Relaxed structures: Re(0001) on Sn-ended Zr2SnC(0001) (211 MAX structure)

The metal film is strained to fit the substrate, and the learned potential PET-MAD placed it. DFT then relaxed the substrate's upper half and the film's two nearest planes, with the rest of the film rigid.

The interface (18 C, 52 Re, 18 Sn and 36 Zr atoms), relaxed in r2SCAN+rVV10:
124
Lattice="-5.0483 -8.7439 0 10.0966 0 0 0 0 32.2662" pbc="T T F"
Zr -1.684 -6.796 5.5
Zr 1.681 -6.796 5.5
Zr 5.047 -6.796 5.5
Zr -0.002 -3.882 5.5
Zr 3.364 -3.882 5.5
Zr 6.729 -3.882 5.5
Zr 1.681 -0.967 5.5
Zr 5.047 -0.967 5.5
Zr 8.412 -0.967 5.5
C -1.684 -8.739 6.723
C 1.681 -8.739 6.723
C 5.047 -8.739 6.723
C -0.002 -5.825 6.723
C 3.364 -5.825 6.723
C 6.729 -5.825 6.723
C 1.681 -2.91 6.723
C 5.047 -2.91 6.723
C 8.412 -2.91 6.723
Zr -3.367 -7.768 7.977
Zr -0.002 -7.768 7.977
Zr 3.364 -7.768 7.977
Zr -1.684 -4.854 7.977
Zr 1.681 -4.854 7.977
Zr 5.047 -4.854 7.977
Zr -0.002 -1.939 7.977
Zr 3.364 -1.939 7.977
Zr 6.73 -1.939 7.977
Sn -1.683 -6.801 10.399
Sn 1.683 -6.801 10.399
Sn 5.048 -6.801 10.399
Sn 0 -3.886 10.399
Sn 3.366 -3.886 10.399
Sn 6.731 -3.886 10.399
Sn 1.683 -0.972 10.399
Sn 5.048 -0.972 10.399
Sn 8.414 -0.972 10.399
Zr -3.365 -7.769 12.828
Zr -0.005 -7.776 12.826
Zr 3.36 -7.772 12.807
Zr -1.679 -4.866 12.829
Zr 1.681 -4.861 12.814
Zr 5.055 -4.859 12.815
Zr 0.001 -1.941 12.806
Zr 3.366 -1.941 12.814
Zr 6.738 -1.948 12.808
C 5.04 -8.729 14.061
C -3.358 -5.829 14.085
C -0.001 -5.841 14.078
C 3.349 -5.826 14.057
C -1.665 -2.921 14.069
C 1.688 -2.905 14.055
C 5.063 -2.928 14.055
C 3.361 -0.003 14.08
C 6.724 -0.009 14.066
Zr -1.68 -6.814 15.329
Zr 1.69 -6.815 15.304
Zr 5.024 -6.769 15.291
Zr 0.039 -3.896 15.294
Zr 3.369 -3.876 15.29
Zr 6.747 -3.874 15.301
Zr 1.654 -0.973 15.297
Zr 5.032 -1.002 15.291
Zr 8.416 -0.977 15.287
Sn 3.225 -7.817 17.746
Sn -0.048 -8.18 17.781
Sn -3.676 -7.449 17.78
Sn -1.169 -4.996 17.793
Sn 1.923 -4.959 17.765
Sn 5.111 -4.547 17.776
Sn 3.136 -1.956 17.767
Sn 6.936 -2.023 17.758
Sn -0.002 -1.816 17.751
Re 3.358 -3.791 20.041
Re 4.537 -8.492 20.116
Re 2.552 -6.47 20.142
Re 0.594 -4.457 20.147
Re -1.326 -2.447 20.135
Re 1.433 -1.748 20.145
Re 6.83 -0.399 20.09
Re -2.842 -7.812 20.25
Re -0.189 -7.103 20.215
Re 5.315 -5.838 20.177
Re -2.11 -5.144 20.247
Re 6.076 -3.142 20.15
Re 4.136 -1.068 20.17
Re 0.266 -8.704 22.25
Re 2.962 -8.044 22.217
Re 3.722 -5.349 22.212
Re 1.805 -3.331 22.204
Re 4.507 -2.674 22.214
Re 7.22 -1.982 22.225
Re -0.146 -1.323 22.227
Re 5.671 -7.4 22.269
Re -1.698 -6.693 22.311
Re 1.028 -5.995 22.25
Re 6.416 -4.684 22.279
Re -0.938 -3.987 22.259
Re 2.594 -0.668 22.269
Re 4.512 -8.492 24.518
Re -2.866 -7.819 24.518
Re -0.148 -7.147 24.518
Re 2.57 -6.474 24.518
Re 5.288 -5.801 24.518
Re -2.09 -5.129 24.518
Re 0.629 -4.456 24.518
Re 3.347 -3.784 24.518
Re 6.065 -3.111 24.518
Re -1.313 -2.438 24.518
Re 1.405 -1.766 24.518
Re 4.124 -1.093 24.518
Re 6.842 -0.421 24.518
Re 0.24 -8.716 26.743
Re 2.959 -8.043 26.743
Re 5.677 -7.371 26.743
Re -1.701 -6.698 26.743
Re 1.017 -6.026 26.743
Re 3.735 -5.353 26.743
Re 6.453 -4.68 26.743
Re -0.925 -4.008 26.743
Re 1.794 -3.335 26.743
Re 4.512 -2.663 26.743
Re 7.23 -1.99 26.743
Re -0.148 -1.317 26.743
Re 2.57 -0.645 26.743

The substrate's slab alone (18 C, 18 Sn and 36 Zr atoms), relaxed in r2SCAN+rVV10:
72
Lattice="-5.0483 -8.7439 0 10.0966 0 0 0 0 32.2662" pbc="T T F"
Zr -1.684 -6.796 5.5
Zr 1.681 -6.796 5.5
Zr 5.047 -6.796 5.5
Zr -0.002 -3.882 5.5
Zr 3.364 -3.882 5.5
Zr 6.729 -3.882 5.5
Zr 1.681 -0.967 5.5
Zr 5.047 -0.967 5.5
Zr 8.412 -0.967 5.5
C -1.684 -8.739 6.723
C 1.681 -8.739 6.723
C 5.047 -8.739 6.723
C -0.002 -5.825 6.723
C 3.364 -5.825 6.723
C 6.729 -5.825 6.723
C 1.681 -2.91 6.723
C 5.047 -2.91 6.723
C 8.412 -2.91 6.723
Zr -3.367 -7.768 7.977
Zr -0.002 -7.768 7.977
Zr 3.364 -7.768 7.977
Zr -1.684 -4.854 7.977
Zr 1.681 -4.854 7.977
Zr 5.047 -4.854 7.977
Zr -0.002 -1.939 7.977
Zr 3.364 -1.939 7.977
Zr 6.73 -1.939 7.977
Sn -1.683 -6.801 10.399
Sn 1.683 -6.801 10.399
Sn 5.048 -6.801 10.399
Sn 0 -3.886 10.399
Sn 3.366 -3.886 10.399
Sn 6.731 -3.886 10.399
Sn 1.683 -0.972 10.399
Sn 5.048 -0.972 10.399
Sn 8.414 -0.972 10.399
Zr -3.371 -7.769 12.807
Zr -0.004 -7.77 12.807
Zr 3.36 -7.769 12.81
Zr -1.686 -4.852 12.807
Zr 1.679 -4.854 12.809
Zr 5.042 -4.855 12.808
Zr -0.005 -1.94 12.81
Zr 3.361 -1.942 12.808
Zr 6.727 -1.941 12.809
C -1.689 -8.739 14.052
C 1.677 -8.741 14.053
C 5.043 -8.741 14.055
C -0.004 -5.825 14.051
C 3.36 -5.826 14.055
C 6.725 -5.826 14.052
C 1.678 -2.912 14.056
C 5.04 -2.913 14.055
C 8.409 -2.91 14.056
Zr -1.687 -6.793 15.297
Zr 1.673 -6.797 15.304
Zr 5.043 -6.797 15.304
Zr -0.005 -3.881 15.307
Zr 3.358 -3.885 15.309
Zr 6.722 -3.882 15.3
Zr 1.679 -0.967 15.3
Zr 5.04 -0.969 15.299
Zr 8.406 -0.968 15.309
Sn -3.368 -7.777 17.855
Sn 0.011 -7.789 17.86
Sn 3.356 -7.764 17.887
Sn 1.655 -4.88 17.909
Sn 5.052 -4.885 17.89
Sn -1.69 -4.828 17.878
Sn 6.707 -1.95 17.881
Sn 0.013 -1.93 17.882
Sn 3.362 -1.917 17.884

The substrate's slab alone (18 C, 18 Sn and 36 Zr atoms), relaxed in r2SCAN+rVV10:
72
Lattice="-5.0483 -8.7439 0 10.0966 0 0 0 0 32.2662" pbc="T T F"
Zr -1.684 -6.796 5.5
Zr 1.681 -6.796 5.5
Zr 5.047 -6.796 5.5
Zr -0.002 -3.882 5.5
Zr 3.364 -3.882 5.5
Zr 6.729 -3.882 5.5
Zr 1.681 -0.967 5.5
Zr 5.047 -0.967 5.5
Zr 8.412 -0.967 5.5
C -1.684 -8.739 6.723
C 1.681 -8.739 6.723
C 5.047 -8.739 6.723
C -0.002 -5.825 6.723
C 3.364 -5.825 6.723
C 6.729 -5.825 6.723
C 1.681 -2.91 6.723
C 5.047 -2.91 6.723
C 8.412 -2.91 6.723
Zr -3.367 -7.768 7.977
Zr -0.002 -7.768 7.977
Zr 3.364 -7.768 7.977
Zr -1.684 -4.854 7.977
Zr 1.681 -4.854 7.977
Zr 5.047 -4.854 7.977
Zr -0.002 -1.939 7.977
Zr 3.364 -1.939 7.977
Zr 6.73 -1.939 7.977
Sn -1.683 -6.801 10.399
Sn 1.683 -6.801 10.399
Sn 5.048 -6.801 10.399
Sn 0 -3.886 10.399
Sn 3.366 -3.886 10.399
Sn 6.731 -3.886 10.399
Sn 1.683 -0.972 10.399
Sn 5.048 -0.972 10.399
Sn 8.414 -0.972 10.399
Zr -3.365 -7.772 12.805
Zr 0 -7.772 12.805
Zr 3.366 -7.772 12.805
Zr -1.683 -4.858 12.805
Zr 1.683 -4.858 12.805
Zr 5.048 -4.858 12.805
Zr 0 -1.943 12.805
Zr 3.365 -1.943 12.805
Zr 6.731 -1.943 12.805
C -3.366 -5.829 14.052
C 0 -5.829 14.052
C 3.365 -5.829 14.052
C -1.683 -2.915 14.052
C 1.683 -2.915 14.052
C 5.048 -2.915 14.052
C 0 0 14.052
C 3.365 0 14.052
C 6.731 0 14.052
Zr -1.683 -6.8 15.295
Zr 1.683 -6.8 15.295
Zr 5.048 -6.8 15.295
Zr 0 -3.886 15.295
Zr 3.366 -3.886 15.295
Zr 6.731 -3.886 15.295
Zr 1.683 -0.971 15.295
Zr 5.048 -0.971 15.295
Zr 8.414 -0.971 15.295
Sn -3.366 -7.774 17.868
Sn 0 -7.774 17.868
Sn 3.365 -7.774 17.868
Sn -1.683 -4.859 17.868
Sn 1.683 -4.859 17.868
Sn 5.048 -4.859 17.868
Sn 0 -1.944 17.868
Sn 3.365 -1.944 17.868
Sn 6.731 -1.944 17.868

The strained film alone (52 Re atoms), relaxed in r2SCAN+rVV10:
52
Lattice="-5.0483 -8.7439 0 10.0966 0 0 0 0 32.2662" pbc="T T F"
Re 4.218 -8.448 20.284
Re -3.16 -7.775 20.284
Re -0.442 -7.102 20.284
Re 2.276 -6.43 20.284
Re 4.995 -5.757 20.284
Re -2.384 -5.085 20.284
Re 0.335 -4.412 20.284
Re 3.053 -3.739 20.284
Re 5.771 -3.067 20.284
Re 8.49 -2.394 20.284
Re 1.111 -1.722 20.284
Re 3.83 -1.049 20.284
Re 6.548 -0.376 20.284
Re -0.056 -8.67 22.343
Re 2.662 -7.998 22.343
Re 5.38 -7.325 22.343
Re -1.998 -6.653 22.343
Re 0.721 -5.98 22.343
Re 3.439 -5.307 22.343
Re 6.157 -4.635 22.343
Re -1.221 -3.962 22.343
Re 1.497 -3.29 22.343
Re 4.215 -2.617 22.343
Re 6.934 -1.944 22.343
Re -0.444 -1.272 22.343
Re 2.274 -0.599 22.343
Re 4.216 -8.444 24.609
Re -3.162 -7.772 24.609
Re -0.444 -7.099 24.609
Re 2.274 -6.426 24.609
Re 4.993 -5.754 24.609
Re -2.386 -5.081 24.609
Re 0.333 -4.409 24.609
Re 3.051 -3.736 24.609
Re 5.769 -3.063 24.609
Re 8.488 -2.391 24.609
Re 1.109 -1.718 24.609
Re 3.828 -1.046 24.609
Re 6.546 -0.373 24.609
Re -0.056 -8.668 26.834
Re 2.663 -7.996 26.834
Re 5.381 -7.323 26.834
Re -1.997 -6.651 26.834
Re 0.721 -5.978 26.834
Re 3.439 -5.306 26.834
Re 6.158 -4.633 26.834
Re -1.221 -3.96 26.834
Re 1.498 -3.288 26.834
Re 4.216 -2.615 26.834
Re 6.934 -1.943 26.834
Re -0.444 -1.27 26.834
Re 2.274 -0.597 26.834
